Relaxed structures: Im-3m Cs(100) on C2/m CuAl(001)

2 cells of Cs(100) on 3 of CuAl(001), with [011] along [1-30]; the film is strained by −1.1% and −3.2% in the plane and +0.4% along its normal. The learned potential PET-MAD placed the film on the substrate, for up to three pairs of terminations. DFT then relaxed up to 6 Å on each side of the interface, with the rest of the substrate held and the rest of the film rigid, and the same atoms of each slab alone.

The interface (Al45Cs8Cu45), relaxed in r2SCAN+rVV10:
98
Lattice="6.0933 5.966 0 -6.0933 5.966 0 0 0 40.32" pbc="T T F"
Cu -0.007 0.29 7.464
Cu -2.038 6.256 7.464
Cu 2.024 6.256 7.464
Al -4.069 7.652 7.458
Al -0.007 7.652 7.458
Al 4.055 7.652 7.458
Al -4.068 4.882 7.604
Al -0.006 4.882 7.604
Al 4.056 4.882 7.604
Cu -0.005 2.494 8.609
Cu -2.036 8.46 8.609
Cu 2.026 8.46 8.609
Cu -2.036 4.038 8.655
Cu 2.026 4.038 8.655
Cu -0.005 10.004 8.655
Al 0 0.186 9.951
Al -2.031 6.152 9.951
Al 2.031 6.152 9.951
Al -2.032 2.207 10.196
Al 2.03 2.207 10.196
Al -0.001 8.173 10.196
Al -4.066 4.18 10.442
Al -0.004 4.18 10.442
Al 4.058 4.18 10.442
Cu -0.001 1.933 11.69
Cu -4.064 6.29 11.657
Cu -0.002 6.29 11.657
Cu 4.061 6.29 11.657
Cu -2.033 7.899 11.69
Cu 2.03 7.899 11.69
Al -2.031 5.571 12.946
Al 2.031 5.571 12.946
Al 0 11.537 12.946
Al -2.031 2.684 12.997
Al 2.031 2.684 12.997
Cu -4.062 4.128 12.971
Cu 0 4.128 12.971
Cu 4.062 4.128 12.971
Al 0 8.65 12.997
Cu -4.062 6.315 14.249
Cu 0 6.315 14.249
Cu 4.062 6.315 14.249
Cu 0 1.987 14.317
Cu -2.031 7.953 14.317
Cu 2.031 7.953 14.317
Al -4.062 4.069 15.561
Al 0 4.069 15.561
Al 4.062 4.069 15.561
Al 0 0.113 15.777
Al -2.031 6.079 15.777
Al 2.031 6.079 15.777
Al -2.031 2.123 15.992
Al 2.031 2.123 15.992
Al 0 8.088 15.992
Cu -2.031 4.204 17.236
Cu 2.031 4.204 17.236
Cu 0 10.17 17.236
Cu -4.062 5.842 17.304
Cu 0 5.842 17.304
Cu 4.062 5.842 17.304
Al 0.002 0.607 18.628
Cu -2.032 2.063 18.564
Cu 2.032 2.059 18.567
Al -0.002 3.518 18.584
Al -2.031 6.572 18.636
Al 2.03 6.576 18.632
Cu 0.001 8.03 18.567
Al -2.03 9.482 18.583
Al 2.031 9.485 18.592
Cu -2.037 4.22 19.9
Cu 2.029 4.216 19.883
Cu -4.062 5.858 19.887
Cu -0.001 5.873 19.882
Cu 4.062 5.872 19.881
Cu 0.002 10.182 19.899
Al -4.033 7.892 21.221
Al 0.016 7.894 21.232
Al 4.057 7.902 21.223
Al -0.008 4.154 21.503
Al 4.051 4.169 21.512
Al -4.049 4.223 21.599
Al 0.002 0.048 21.654
Al -1.999 6 21.691
Al 2.014 5.989 21.667
Cu -0.003 2.19 22.723
Cu 2.034 8.136 22.711
Cu -1.978 8.165 22.745
Cu -2.036 3.718 22.827
Cu 2.031 3.73 22.772
Cu -0.01 9.731 22.766
Cs 4.071 6.006 24.894
Cs -3.937 6.724 24.986
Cs -0.058 5.28 25.098
Cs 1.1 9.024 25.883
Cs -2.016 2.977 29.78
Cs -2.016 8.943 29.78
Cs -5.043 5.958 32.981
Cs 1.051 5.958 32.981

The strained slab of Im-3m Cs(100) alone (Cs8), relaxed in r2SCAN+rVV10:
8
Lattice="6.0933 5.966 0 -6.0933 5.966 0 0 0 23.04" pbc="T T F"
Cs -2.003 2.991 6.765
Cs -2.019 8.996 6.802
Cs -5.112 5.96 10.005
Cs 0.976 5.994 10.003
Cs -2.043 3 13.073
Cs -2.043 8.966 13.073
Cs -5.07 5.982 16.275
Cs 1.024 5.982 16.275

The interface (Al45Cs8Cu45), relaxed in r2SCAN+rVV10:
98
Lattice="6.0933 5.966 0 -6.0933 5.966 0 0 0 40.32" pbc="T T F"
Al -0.003 0.045 7.366
Al -2.037 2.29 7.375
Al 2.025 2.29 7.375
Al -2.034 6.011 7.366
Al 2.028 6.011 7.366
Al -0.006 8.256 7.375
Al -4.069 4.137 7.73
Al -0.007 4.137 7.73
Al 4.056 4.137 7.73
Cu -4.064 6.32 8.93
Cu -0.002 6.32 8.93
Cu 4.061 6.32 8.93
Cu -0.003 1.963 8.966
Cu -2.034 7.929 8.966
Cu 2.028 7.929 8.966
Al -2.033 5.584 10.241
Al 2.029 5.584 10.241
Al -0.002 11.55 10.241
Al -2.033 2.708 10.276
Al 2.029 2.708 10.276
Cu -4.066 4.15 10.307
Cu -0.004 4.15 10.307
Cu 4.058 4.15 10.307
Al -0.002 8.674 10.276
Cu -0.002 1.979 11.59
Cu -4.064 6.332 11.566
Cu -0.002 6.332 11.566
Cu 4.06 6.332 11.566
Cu -2.033 7.945 11.59
Cu 2.029 7.945 11.59
Al -4.062 4.069 12.837
Al 0 4.069 12.837
Al 4.062 4.069 12.837
Al 0 0.113 13.052
Al -2.031 6.079 13.052
Al 2.031 6.079 13.052
Al -2.031 2.123 13.268
Al 2.031 2.123 13.268
Al 0 8.088 13.268
Cu -2.031 4.204 14.512
Cu 2.031 4.204 14.512
Cu 0 10.17 14.512
Cu -4.062 5.842 14.579
Cu 0 5.842 14.579
Cu 4.062 5.842 14.579
Al 0 3.508 15.832
Al -2.031 9.474 15.832
Al 2.031 9.474 15.832
Al 0 0.62 15.883
Cu -2.031 2.064 15.857
Cu 2.031 2.064 15.857
Al -2.031 6.586 15.883
Al 2.031 6.586 15.883
Cu 0 8.03 15.857
Cu -2.031 4.252 17.135
Cu 2.031 4.252 17.135
Cu 0 10.218 17.135
Cu -4.062 5.889 17.203
Cu 0 5.889 17.203
Cu 4.062 5.889 17.203
Al -2.033 1.99 18.448
Al 2.037 1.997 18.454
Al -0.005 7.958 18.463
Al -4.07 4.024 18.679
Al 0.008 4.029 18.674
Al 4.065 4.042 18.705
Al 0.007 0.042 18.91
Al -2.03 6.018 18.912
Al 2.023 6.013 18.917
Cu 0.003 2.132 20.113
Cu -2.031 3.783 20.137
Cu 2.01 8.1 20.143
Cu 2.045 3.78 20.173
Cu -2.014 8.101 20.15
Cu -0.009 9.741 20.18
Al -4.062 4.525 21.533
Al 0.006 4.525 21.516
Cu -2.031 5.941 21.502
Cu 2.034 5.945 21.512
Al -4.057 7.383 21.499
Al 4.057 7.389 21.477
Cu 0.001 11.914 21.5
Al 4.064 4.543 21.638
Al -0.002 7.358 21.621
Cu 0.001 2.28 22.636
Cu -2.03 3.636 22.661
Cu 2.038 3.619 22.708
Cu -2.037 8.234 22.693
Cu 2.028 8.264 22.681
Cu 0.008 9.616 22.71
Cs -4.053 5.953 24.86
Cs 0.095 5.134 25.045
Cs 3.942 6.638 24.992
Cs -0.953 8.904 26.089
Cs -4.036 5.905 29.914
Cs 2.057 5.905 29.914
Cs -0.969 2.92 33.115
Cs -0.969 8.886 33.115

The interface (Al45Cs8Cu45), relaxed in r2SCAN+rVV10:
98
Lattice="6.0933 5.966 0 -6.0933 5.966 0 0 0 40.96" pbc="T T F"
Cu -0.001 2.421 6.649
Cu -2.032 8.387 6.649
Cu 2.03 8.387 6.649
Cu -2.035 4.031 6.697
Cu 2.027 4.031 6.697
Cu -0.004 9.997 6.697
Al -0.003 0.181 7.775
Al -2.033 2.011 7.847
Al 2.029 2.011 7.847
Al -2.034 6.147 7.775
Al 2.028 6.147 7.775
Al -0.002 7.977 7.847
Al -4.068 4.26 8.185
Al -0.006 4.26 8.185
Al 4.056 4.26 8.185
Cu -0.002 1.959 9.512
Cu -4.064 6.312 9.515
Cu -0.002 6.312 9.515
Cu 4.061 6.312 9.515
Cu -2.034 7.925 9.512
Cu 2.029 7.925 9.512
Al -2.031 5.558 10.736
Al 2.031 5.558 10.736
Al 0 11.524 10.736
Al -2.032 2.704 10.789
Al 2.03 2.704 10.789
Cu -4.065 4.131 10.778
Cu -0.003 4.131 10.778
Cu 4.059 4.131 10.778
Al -0.001 8.67 10.789
Cu -4.062 6.315 12.043
Cu 0 6.315 12.043
Cu 4.062 6.315 12.043
Cu 0 1.987 12.11
Cu -2.031 7.953 12.11
Cu 2.031 7.953 12.11
Al -4.062 4.069 13.354
Al 0 4.069 13.354
Al 4.062 4.069 13.354
Al 0 0.113 13.57
Al -2.031 6.079 13.57
Al 2.031 6.079 13.57
Al -2.031 2.123 13.785
Al 2.031 2.123 13.785
Al 0 8.088 13.785
Cu -2.031 4.204 15.029
Cu 2.031 4.204 15.029
Cu 0 10.17 15.029
Cu -4.062 5.842 15.097
Cu 0 5.842 15.097
Cu 4.062 5.842 15.097
Al 0 3.508 16.349
Al -2.031 9.474 16.349
Al 2.031 9.474 16.349
Al 0 0.62 16.401
Cu -2.031 2.064 16.375
Cu 2.031 2.064 16.375
Al -2.031 6.586 16.401
Al 2.031 6.586 16.401
Cu 0 8.03 16.375
Cu 2.031 4.236 17.706
Cu -2.021 4.276 17.672
Cu -4.062 5.872 17.727
Cu -0.002 5.863 17.719
Cu 4.064 5.863 17.719
Cu -0.01 10.242 17.673
Al -2.011 2.068 18.845
Al -0.02 8.034 18.844
Al 2.03 2 18.99
Al -4.062 4.002 19.252
Al 0.004 4.058 19.32
Al 4.057 4.056 19.318
Al 2.032 6.019 19.403
Al -6.035 5.981 19.474
Al -2.091 5.981 19.475
Cu 0.03 2.108 20.785
Cu -2.027 3.639 20.795
Cu 2.03 3.657 20.827
Cu -2.063 8.074 20.786
Cu 2.03 8.084 20.766
Cu -0.005 9.605 20.793
Al -0.006 6.903 21.295
Al 4.067 6.905 21.296
Cu -2.067 5.81 21.993
Cu 2.031 5.812 21.951
Al -4.063 7.278 22.012
Cu 0.034 11.776 21.992
Al -4.063 4.355 22.073
Al 0 4.348 22.165
Al 4.062 4.348 22.164
Cs -1.809 2.083 24.465
Cs -0.202 8.068 24.461
Cs 2.038 4.382 25.443
Cs -4.013 5.657 25.646
Cs -0.993 2.316 29.661
Cs -0.993 8.282 29.661
Cs -4.019 5.298 32.862
Cs 2.074 5.298 32.862
